Relaxed structures from a DFT study of interstitial Si at the Si core of the Frank partial of vacancy type in SiC (P63mc)

They can include metastable forms and reference structures, such as a clean host or a free molecule. Learned potentials proposed many of the starting structures, and made any amorphous part.

The defect in the dipole's cell (C360Si361, charge +3, net moment 1 μB), relaxed in r2SCAN:
721
Lattice="15.9459 -19.0004 0.0069 16.0182 19.0004 0.1043 0 0 12.3107" pbc="T T T"
Si 21.265 -10.887 0.048
C 15.931 -9.081 0.034
Si 14.172 -8.375 0.028
Si 19.468 -8.44 0.048
C 14.186 -6.497 0.048
C 21.25 -8.996 0.055
Si 24.8 -8.047 0.074
C 19.473 -6.547 0.064
C 24.802 -6.171 0.075
Si 15.968 -5.937 0.062
Si 21.225 -5.874 0.07
C 16.014 -4.065 0.089
C 21.242 -3.997 0.081
C 10.703 -3.712 0.063
Si 17.768 -3.445 0.091
Si 12.537 -3.34 0.092
Si 22.977 -3.325 0.078
C 17.841 -1.568 0.12
C 23.156 -1.386 0.08
Si 16.101 -0.937 0.133
Si 21.329 -0.913 0.091
C 16.114 0.929 0.15
Si 19.501 1.56 0.098
C 8.989 2.869 0.117
C 24.683 3.056 0.114
C 14.285 3.413 0.144
C 19.473 3.426 0.11
Si 10.73 3.75 0.146
Si 21.216 4.012 0.104
Si 16.017 4.061 0.127
C 10.689 5.611 0.111
Si 7.123 5.749 0.068
C 16.006 5.933 0.109
C 21.268 5.859 0.098
Si 23.064 6.343 0.1
Si 12.455 6.378 0.111
Si 17.762 6.577 0.101
C 7.129 7.66 0.067
C 12.469 8.259 0.095
C 17.767 8.465 0.088
Si 10.662 8.683 0.088
Si 15.99 9.08 0.089
C 10.666 10.571 0.073
C 12.679 -1.514 0.165
Si 10.971 -0.868 0.22
Si 14.374 1.553 0.181
C 11.038 0.92 0.278
Si 9.219 1.026 0.392
Si 24.227 1.35 0.592
Si 6.369 0.229 1.228
C 7.999 -3.322 1.412
Si 4.472 -2.307 1.431
C 4.511 -0.358 1.359
C 16.799 -16.755 1.491
C 18.626 -14.201 1.53
C 13.237 -14.05 1.524
Si 15.041 -13.492 1.529
C 9.73 -11.113 1.533
Si 13.284 -10.833 1.546
C 7.945 -8.39 1.514
Si 11.509 -8.155 1.546
C 6.166 -5.678 1.486
Si 7.97 -5.227 1.471
C 2.642 -2.905 1.463
Si 0.823 0.323 1.452
C 6.359 2.287 1.485
Si 2.684 2.878 1.483
Si 20.415 -13.518 1.553
C 15.041 -11.578 1.551
C 20.403 -11.587 1.578
Si 18.609 -10.999 1.566
C 18.595 -9.098 1.581
C 13.26 -8.943 1.56
C 23.924 -8.744 1.608
Si 16.824 -8.463 1.577
Si 22.116 -8.31 1.597
C 16.836 -6.572 1.597
C 22.114 -6.436 1.606
C 11.512 -6.274 1.56
Si 18.598 -5.943 1.604
Si 13.328 -5.839 1.588
Si 23.861 -5.72 1.609
C 18.635 -4.064 1.622
C 13.385 -3.989 1.626
C 23.842 -3.885 1.612
Si 15.162 -3.423 1.631
Si 20.379 -3.407 1.621
Si 9.814 -3.013 1.605
Si 25.507 -2.995 1.615
C 29.12 -2.934 1.602
C 20.484 -1.538 1.632
Si 24.23 -1.136 1.628
Si 18.71 -0.94 1.644
C 30.916 -0.311 1.581
Si 27.271 0.518 1.593
Si 22.102 1.544 1.608
C 27.382 2.503 1.617
Si 29.214 3.024 1.612
Si 8.041 3.311 1.631
C 22.062 3.382 1.647
C 8.033 5.224 1.619
C 23.931 5.643 1.639
C 18.635 5.934 1.642
Si 25.756 5.995 1.627
Si 9.778 6.101 1.643
Si 15.12 6.54 1.646
Si 20.403 6.52 1.637
C 9.799 7.989 1.629
Si 7.983 8.373 1.609
C 15.123 8.426 1.631
C 20.415 8.394 1.626
Si 23.995 8.728 1.628
Si 13.329 8.943 1.631
Si 18.652 9.082 1.625
C 13.321 10.846 1.617
C 18.643 10.977 1.613
Si 11.515 11.297 1.613
Si 22.202 11.416 1.611
Si 16.862 11.633 1.613
C 11.5 13.22 1.609
C 16.848 13.554 1.6
Si 13.229 14.084 1.604
Si 18.649 14.171 1.59
Si 14.995 16.75 1.585
C 15.253 -1.558 1.666
Si 13.529 -0.916 1.701
C 25.372 0.402 1.677
C 13.557 0.926 1.729
C 18.707 0.928 1.66
Si 16.949 1.565 1.679
C 11.674 3.325 1.695
C 16.886 3.44 1.665
Si 23.847 3.817 1.661
Si 13.401 3.994 1.68
Si 18.622 4.063 1.652
C 13.369 5.846 1.653
C 9.945 -1.179 1.789
Si 11.818 1.51 1.791
C 8.763 -0.07 2.042
C 7.288 -0.563 2.615
Si 7.186 -2.513 2.907
Si 3.592 0.306 2.929
C 14.06 -16.697 3.041
Si 15.9 -16.097 3.037
C 8.829 -5.956 3.028
Si 5.318 -4.949 3.018
C 5.353 -3.006 2.979
C 1.747 -0.327 2.974
C 3.602 2.238 3.011
Si 5.418 2.909 3.033
C 15.922 -14.176 3.063
Si 17.724 -13.556 3.072
Si 12.39 -13.308 3.066
C 17.718 -11.639 3.099
C 12.379 -11.4 3.083
Si 15.943 -10.974 3.094
Si 21.265 -10.886 3.124
Si 10.637 -10.575 3.075
C 15.931 -9.08 3.11
C 21.25 -8.995 3.131
C 10.596 -8.689 3.08
Si 14.172 -8.375 3.104
Si 19.468 -8.44 3.125
Si 24.799 -8.045 3.146
Si 8.845 -7.852 3.053
C 14.186 -6.497 3.125
C 19.474 -6.548 3.141
C 24.801 -6.167 3.146
Si 15.968 -5.937 3.137
Si 21.225 -5.875 3.144
Si 10.655 -5.576 3.098
C 10.703 -3.712 3.141
Si 28.184 -2.338 3.143
C 28.104 -0.277 3.137
Si 30.012 0.354 3.128
C 5.39 4.875 3.085
Si 7.122 5.749 3.146
C 7.129 7.66 3.146
Si 19.54 11.587 3.149
C 14.153 13.496 3.144
C 19.533 13.505 3.132
Si 15.942 14.184 3.136
C 15.92 16.114 3.12
Si 17.75 16.748 3.103
Si 26.524 -5.271 3.152
C 16.015 -4.065 3.163
C 21.244 -4.001 3.155
Si 17.77 -3.445 3.16
Si 12.537 -3.34 3.169
Si 22.98 -3.334 3.15
C 26.496 -3.326 3.157
C 17.844 -1.569 3.172
C 12.678 -1.514 3.243
C 23.152 -1.419 3.154
Si 16.103 -0.938 3.197
Si 21.348 -0.919 3.166
C 16.114 0.928 3.216
C 21.333 0.923 3.198
Si 24.708 1.229 3.2
Si 19.541 1.561 3.198
C 8.989 2.869 3.195
C 24.681 3.059 3.195
Si 26.574 3.317 3.163
C 14.286 3.412 3.22
C 19.48 3.425 3.193
Si 10.729 3.75 3.223
Si 21.221 4.012 3.19
Si 16.018 4.061 3.203
C 26.596 5.227 3.167
C 10.689 5.611 3.189
C 16.006 5.933 3.186
C 21.27 5.86 3.177
Si 23.065 6.343 3.174
Si 12.455 6.379 3.188
Si 17.762 6.577 3.179
C 23.076 8.206 3.166
C 12.468 8.26 3.173
C 17.767 8.466 3.167
Si 10.661 8.684 3.167
Si 21.318 8.961 3.164
Si 15.99 9.081 3.167
C 10.665 10.573 3.154
C 21.304 10.846 3.152
C 15.976 10.983 3.154
Si 14.179 11.552 3.153
Si 10.97 -0.868 3.297
Si 14.374 1.552 3.252
C 11.038 0.92 3.355
Si 9.219 1.027 3.469
Si 6.369 0.229 4.305
C 4.509 -0.357 4.434
Si 7.97 -5.227 4.549
C 7.999 -3.322 4.49
C 2.642 -2.904 4.538
Si 4.472 -2.306 4.507
Si 0.84 0.325 4.523
C 16.806 -16.753 4.568
C 18.628 -14.199 4.607
C 13.239 -14.048 4.602
Si 15.043 -13.49 4.606
Si 20.416 -13.516 4.631
C 15.042 -11.576 4.628
C 9.731 -11.11 4.612
Si 18.609 -10.999 4.643
Si 13.285 -10.831 4.625
C 13.26 -8.942 4.637
C 7.944 -8.392 4.593
Si 11.509 -8.155 4.625
C 11.512 -6.274 4.637
C 6.166 -5.677 4.564
C 30.956 -0.309 4.646
C 6.359 2.287 4.562
Si 2.688 2.881 4.56
C 20.404 -11.584 4.656
C 18.595 -9.099 4.658
C 23.925 -8.736 4.687
Si 16.823 -8.464 4.654
Si 22.114 -8.31 4.673
C 16.833 -6.574 4.674
C 22.112 -6.438 4.683
Si 18.593 -5.948 4.68
Si 13.329 -5.839 4.665
Si 23.861 -5.731 4.679
C 18.624 -4.072 4.696
C 13.386 -3.989 4.703
C 23.844 -3.908 4.682
Si 15.164 -3.423 4.706
Si 20.362 -3.422 4.685
Si 9.815 -3.013 4.683
Si 25.489 -2.984 4.686
C 29.131 -2.934 4.679
C 15.26 -1.558 4.739
C 20.432 -1.555 4.671
Si 24.203 -1.137 4.689
Si 18.678 -0.942 4.704
Si 27.278 0.521 4.693
C 18.681 0.925 4.723
Si 16.934 1.566 4.746
C 27.384 2.502 4.696
Si 29.219 3.025 4.689
Si 8.042 3.311 4.709
C 16.884 3.44 4.742
C 22.073 3.378 4.726
Si 23.859 3.827 4.721
Si 18.621 4.063 4.731
C 8.033 5.225 4.696
C 23.929 5.652 4.705
C 13.368 5.847 4.73
C 18.635 5.933 4.72
Si 25.755 6 4.712
Si 9.777 6.102 4.721
Si 15.118 6.541 4.723
Si 20.406 6.515 4.717
C 9.798 7.99 4.707
Si 7.983 8.377 4.687
C 15.121 8.428 4.709
C 20.417 8.391 4.706
Si 23.994 8.724 4.706
Si 13.327 8.946 4.708
Si 18.653 9.081 4.703
C 13.318 10.851 4.695
C 18.644 10.976 4.691
Si 11.511 11.304 4.694
Si 22.203 11.416 4.69
Si 16.862 11.633 4.69
C 11.494 13.241 4.694
C 16.849 13.555 4.676
Si 13.234 14.087 4.682
Si 18.649 14.172 4.667
Si 15.009 16.751 4.659
Si 13.532 -0.916 4.776
C 25.326 0.399 4.764
C 13.558 0.926 4.802
Si 22.126 1.541 4.796
C 11.674 3.325 4.772
Si 13.4 3.994 4.756
C 9.945 -1.179 4.866
Si 11.819 1.51 4.867
C 8.763 -0.07 5.12
C 7.287 -0.563 5.693
Si 7.186 -2.513 5.984
Si 3.596 0.307 6.007
Si 24.267 1.348 5.981
C 14.075 -16.691 6.118
Si 15.912 -16.09 6.115
C 15.926 -14.172 6.141
Si 17.727 -13.554 6.15
Si 12.388 -13.304 6.144
Si 8.845 -7.853 6.131
C 8.83 -5.956 6.106
Si 5.318 -4.948 6.096
C 5.353 -3.005 6.056
C 23.008 -1.505 6.13
C 1.756 -0.324 6.051
C 3.605 2.24 6.089
Si 5.419 2.91 6.11
C 17.72 -11.637 6.176
C 12.381 -11.397 6.161
Si 15.944 -10.973 6.171
Si 21.266 -10.883 6.204
Si 10.637 -10.576 6.154
C 15.931 -9.08 6.188
C 21.251 -8.989 6.211
C 10.597 -8.689 6.159
Si 14.172 -8.374 6.182
Si 19.465 -8.443 6.203
Si 24.796 -8.035 6.231
C 19.467 -6.554 6.219
C 14.185 -6.497 6.202
C 24.795 -6.146 6.234
Si 15.967 -5.938 6.215
Si 21.214 -5.885 6.22
Si 10.656 -5.576 6.176
Si 26.518 -5.261 6.239
C 16.013 -4.066 6.241
C 21.22 -4.019 6.23
C 10.704 -3.712 6.218
Si 17.767 -3.447 6.238
Si 22.943 -3.374 6.189
Si 12.539 -3.34 6.246
C 26.483 -3.256 6.247
Si 28.22 -2.326 6.218
Si 21.224 -0.942 6.207
C 28.214 -0.272 6.175
Si 30.081 0.36 6.184
C 24.692 3.097 6.241
Si 26.55 3.308 6.23
C 5.391 4.875 6.162
C 26.603 5.223 6.246
Si 7.123 5.75 6.223
C 7.129 7.662 6.223
C 23.075 8.197 6.245
C 17.766 8.466 6.244
Si 10.658 8.686 6.244
Si 21.319 8.959 6.242
Si 15.989 9.081 6.245
C 10.66 10.579 6.231
C 21.305 10.845 6.23
C 15.976 10.984 6.232
Si 14.18 11.553 6.23
Si 19.541 11.587 6.227
C 14.157 13.497 6.22
C 19.533 13.505 6.209
Si 15.946 14.185 6.214
C 15.927 16.115 6.198
Si 17.756 16.751 6.181
C 17.844 -1.57 6.252
C 12.682 -1.513 6.319
Si 16.102 -0.937 6.276
C 16.107 0.929 6.29
C 21.198 0.893 6.27
Si 14.369 1.552 6.328
Si 19.468 1.557 6.274
C 8.99 2.869 6.272
C 14.283 3.413 6.297
C 19.475 3.422 6.272
Si 10.729 3.75 6.3
Si 21.227 3.995 6.265
Si 16.015 4.062 6.28
C 10.688 5.612 6.267
C 21.271 5.846 6.261
C 16.004 5.934 6.263
Si 23.068 6.33 6.252
Si 12.453 6.38 6.266
Si 17.76 6.577 6.256
C 12.466 8.262 6.25
Si 10.972 -0.869 6.374
C 11.039 0.92 6.432
Si 9.22 1.026 6.546
Si 6.369 0.23 7.383
C 4.51 -0.356 7.513
C 16.811 -16.75 7.647
C 6.166 -5.677 7.642
Si 7.97 -5.227 7.626
C 7.999 -3.322 7.567
C 2.643 -2.903 7.617
Si 4.473 -2.305 7.586
Si 0.851 0.327 7.605
C 6.359 2.288 7.64
Si 2.691 2.883 7.638
C 18.629 -14.197 7.685
C 13.244 -14.042 7.679
Si 15.048 -13.486 7.684
Si 20.417 -13.515 7.709
C 15.043 -11.574 7.706
C 20.404 -11.585 7.733
C 9.727 -11.117 7.689
Si 18.609 -10.999 7.721
Si 13.286 -10.83 7.703
C 18.593 -9.1 7.736
C 13.261 -8.941 7.716
Si 16.821 -8.465 7.733
C 7.944 -8.394 7.67
Si 11.51 -8.154 7.702
C 11.512 -6.273 7.715
Si 13.329 -5.838 7.744
C 30.973 -0.303 7.731
Si 27.565 0.559 7.727
Si 18.65 14.173 7.745
Si 15.023 16.756 7.739
C 23.924 -8.736 7.763
Si 22.119 -8.3 7.753
C 16.829 -6.575 7.752
C 22.12 -6.413 7.763
Si 18.589 -5.951 7.759
Si 23.87 -5.686 7.769
C 18.619 -4.074 7.776
C 13.386 -3.989 7.781
C 23.844 -3.796 7.775
Si 15.164 -3.423 7.785
Si 20.357 -3.431 7.775
Si 9.815 -3.012 7.761
Si 25.517 -2.945 7.786
C 29.145 -2.932 7.755
C 15.261 -1.557 7.819
C 20.434 -1.562 7.784
Si 23.575 -1.103 7.769
Si 18.669 -0.944 7.797
C 23.888 0.725 7.781
C 18.644 0.922 7.81
Si 22.011 1.468 7.805
Si 16.912 1.565 7.829
C 27.39 2.511 7.768
Si 29.238 3.042 7.768
Si 8.042 3.312 7.787
C 11.673 3.325 7.849
C 22.089 3.305 7.802
C 16.878 3.441 7.819
Si 23.869 3.785 7.799
Si 13.399 3.995 7.834
Si 18.615 4.065 7.807
C 8.033 5.225 7.774
C 23.924 5.624 7.79
C 13.367 5.847 7.808
C 18.633 5.934 7.796
Si 25.752 5.989 7.786
Si 9.777 6.102 7.798
Si 15.118 6.542 7.8
Si 20.404 6.515 7.792
C 9.797 7.991 7.784
Si 7.982 8.377 7.764
C 15.121 8.428 7.786
C 20.416 8.39 7.781
Si 23.994 8.721 7.783
Si 13.327 8.945 7.786
Si 18.652 9.081 7.78
C 13.319 10.851 7.772
C 18.644 10.976 7.768
Si 11.513 11.303 7.768
Si 22.203 11.415 7.767
Si 16.863 11.633 7.768
C 11.499 13.238 7.763
C 16.85 13.555 7.755
Si 13.24 14.086 7.758
C 9.947 -1.179 7.944
Si 13.533 -0.916 7.854
C 13.557 0.927 7.881
Si 11.818 1.51 7.944
C 8.765 -0.07 8.197
Si 25.583 -0.248 8.382
C 7.289 -0.563 8.771
C 5.353 -3.005 9.135
Si 7.186 -2.512 9.062
C 1.754 -0.324 9.137
Si 3.596 0.307 9.089
C 14.079 -16.69 9.198
Si 15.913 -16.088 9.194
C 15.927 -14.171 9.219
Si 17.728 -13.553 9.229
Si 12.386 -13.307 9.222
C 12.381 -11.399 9.238
Si 10.637 -10.577 9.229
C 10.597 -8.69 9.235
Si 8.845 -7.853 9.207
C 8.83 -5.956 9.183
Si 5.318 -4.948 9.174
C 3.605 2.24 9.168
Si 5.419 2.91 9.189
C 5.391 4.875 9.24
C 17.72 -11.637 9.255
Si 15.944 -10.974 9.251
Si 21.266 -10.884 9.279
C 15.93 -9.081 9.267
C 21.25 -8.99 9.284
Si 14.172 -8.375 9.261
Si 19.464 -8.444 9.281
Si 24.796 -8.037 9.301
C 19.464 -6.557 9.296
C 14.185 -6.497 9.281
C 24.797 -6.147 9.302
Si 15.966 -5.938 9.294
Si 21.21 -5.889 9.306
Si 10.656 -5.576 9.253
Si 26.524 -5.266 9.306
C 16.012 -4.066 9.321
C 21.209 -4.027 9.317
C 10.704 -3.712 9.296
Si 17.766 -3.448 9.322
Si 12.539 -3.339 9.325
C 26.498 -3.268 9.311
Si 28.243 -2.331 9.302
C 17.842 -1.571 9.343
C 28.284 -0.259 9.3
Si 30.104 0.361 9.294
C 21.188 0.891 9.332
Si 19.458 1.557 9.344
Si 26.547 3.304 9.328
C 19.472 3.422 9.343
Si 21.225 3.993 9.337
C 26.602 5.22 9.32
C 10.688 5.612 9.344
Si 7.123 5.75 9.301
C 21.271 5.844 9.325
C 16.004 5.934 9.341
Si 23.068 6.328 9.328
Si 12.454 6.38 9.344
Si 17.76 6.578 9.333
C 7.129 7.661 9.3
C 23.075 8.196 9.322
C 12.466 8.262 9.328
C 17.766 8.466 9.321
Si 10.659 8.686 9.321
Si 21.32 8.959 9.318
Si 15.989 9.081 9.322
C 10.661 10.578 9.306
C 21.305 10.844 9.307
C 15.977 10.984 9.309
Si 14.181 11.552 9.309
Si 19.541 11.587 9.304
C 14.157 13.497 9.299
C 19.533 13.505 9.287
Si 15.946 14.185 9.293
C 15.927 16.116 9.281
Si 17.756 16.751 9.262
Si 22.927 -3.378 9.354
C 12.683 -1.513 9.398
C 22.967 -1.519 9.41
Si 16.1 -0.937 9.36
Si 21.209 -0.948 9.369
C 16.099 0.929 9.377
Si 14.366 1.553 9.41
C 8.99 2.869 9.35
C 24.683 3.12 9.37
C 14.281 3.413 9.376
Si 10.73 3.75 9.378
Si 16.013 4.063 9.358
Si 10.973 -0.868 9.453
C 11.04 0.92 9.511
Si 9.221 1.026 9.624
Si 24.211 1.401 9.648
C 25.456 0.152 10.213
Si 6.369 0.229 10.462
C 7.999 -3.322 10.645
C 4.51 -0.357 10.593
C 16.808 -16.752 10.726
C 7.944 -8.394 10.747
C 6.166 -5.678 10.719
Si 7.97 -5.227 10.704
C 2.642 -2.903 10.697
Si 4.472 -2.306 10.665
Si 0.845 0.325 10.695
C 6.359 2.287 10.718
Si 2.689 2.881 10.717
C 18.628 -14.198 10.763
C 13.235 -14.054 10.756
Si 15.041 -13.493 10.762
Si 20.416 -13.516 10.786
C 15.04 -11.579 10.784
C 20.404 -11.584 10.81
C 9.731 -11.113 10.766
Si 18.609 -10.999 10.8
Si 13.284 -10.833 10.78
C 18.594 -9.099 10.816
C 13.26 -8.943 10.794
C 23.924 -8.738 10.839
Si 16.822 -8.465 10.811
Si 22.113 -8.313 10.832
Si 11.509 -8.155 10.779
C 16.831 -6.575 10.831
C 22.109 -6.442 10.841
C 11.512 -6.274 10.793
Si 18.591 -5.949 10.839
Si 13.329 -5.839 10.822
Si 9.815 -3.013 10.838
C 29.139 -2.937 10.842
Si 24.196 -1.151 10.818
C 30.966 -0.308 10.831
Si 27.299 0.512 10.763
Si 22.093 1.532 10.819
C 27.367 2.485 10.848
Si 29.212 3.018 10.845
Si 7.983 8.376 10.841
C 13.319 10.85 10.849
C 18.644 10.976 10.846
Si 11.512 11.3 10.843
Si 22.203 11.415 10.844
Si 16.862 11.633 10.846
C 11.499 13.234 10.835
C 16.849 13.555 10.833
Si 13.237 14.084 10.838
Si 18.649 14.172 10.824
Si 15.016 16.752 10.824
Si 23.857 -5.737 10.854
C 18.619 -4.074 10.858
C 13.386 -3.989 10.86
C 23.831 -3.917 10.858
Si 15.164 -3.423 10.865
Si 20.355 -3.424 10.866
Si 25.478 -3.001 10.864
C 15.261 -1.557 10.902
C 20.416 -1.56 10.903
Si 13.533 -0.916 10.935
Si 18.667 -0.942 10.894
C 18.655 0.925 10.889
Si 16.92 1.566 10.91
Si 8.042 3.311 10.864
C 11.674 3.325 10.928
C 16.879 3.441 10.896
C 22.068 3.372 10.879
Si 23.85 3.832 10.901
Si 13.4 3.994 10.913
Si 18.617 4.065 10.883
C 8.033 5.224 10.851
C 23.926 5.654 10.883
C 13.368 5.846 10.886
C 18.634 5.935 10.872
Si 25.756 5.994 10.864
Si 9.778 6.101 10.876
Si 15.119 6.541 10.879
Si 20.405 6.514 10.866
C 9.798 7.989 10.862
C 15.122 8.427 10.864
C 20.417 8.39 10.857
Si 23.994 8.722 10.861
Si 13.328 8.944 10.864
Si 18.653 9.08 10.857
C 9.946 -1.179 11.021
C 13.558 0.927 10.964
Si 11.819 1.51 11.025
C 8.764 -0.07 11.275
C 7.289 -0.563 11.848
Si 7.186 -2.513 12.14
C 5.353 -3.006 12.212
C 1.752 -0.326 12.218
Si 3.594 0.306 12.168
C 3.603 2.238 12.246
C 14.057 -16.7 12.273
Si 15.899 -16.098 12.27
C 15.92 -14.177 12.296
Si 17.723 -13.557 12.306
Si 12.383 -13.313 12.298
C 17.718 -11.639 12.332
C 12.378 -11.403 12.315
Si 15.943 -10.975 12.328
Si 10.637 -10.576 12.307
C 10.596 -8.689 12.313
Si 8.845 -7.852 12.284
C 8.829 -5.956 12.26
Si 10.655 -5.576 12.331
Si 5.318 -4.949 12.251
C 28.076 -0.286 12.344
Si 5.418 2.91 12.267
C 5.391 4.875 12.318
Si 17.753 16.749 12.341
Si 26.524 -5.277 12.388
C 26.496 -3.335 12.384
Si 28.179 -2.344 12.373
Si 30.013 0.355 12.354
C 21.249 0.922 12.38
Si 26.549 3.288 12.397
C 26.594 5.211 12.397
C 23.075 8.206 12.403
Si 21.318 8.961 12.396
C 21.304 10.846 12.385
C 15.977 10.983 12.387
Si 14.18 11.551 12.387
Si 19.54 11.587 12.382
C 14.155 13.494 12.378
C 19.533 13.505 12.365
Si 15.943 14.184 12.372
C 15.923 16.113 12.361
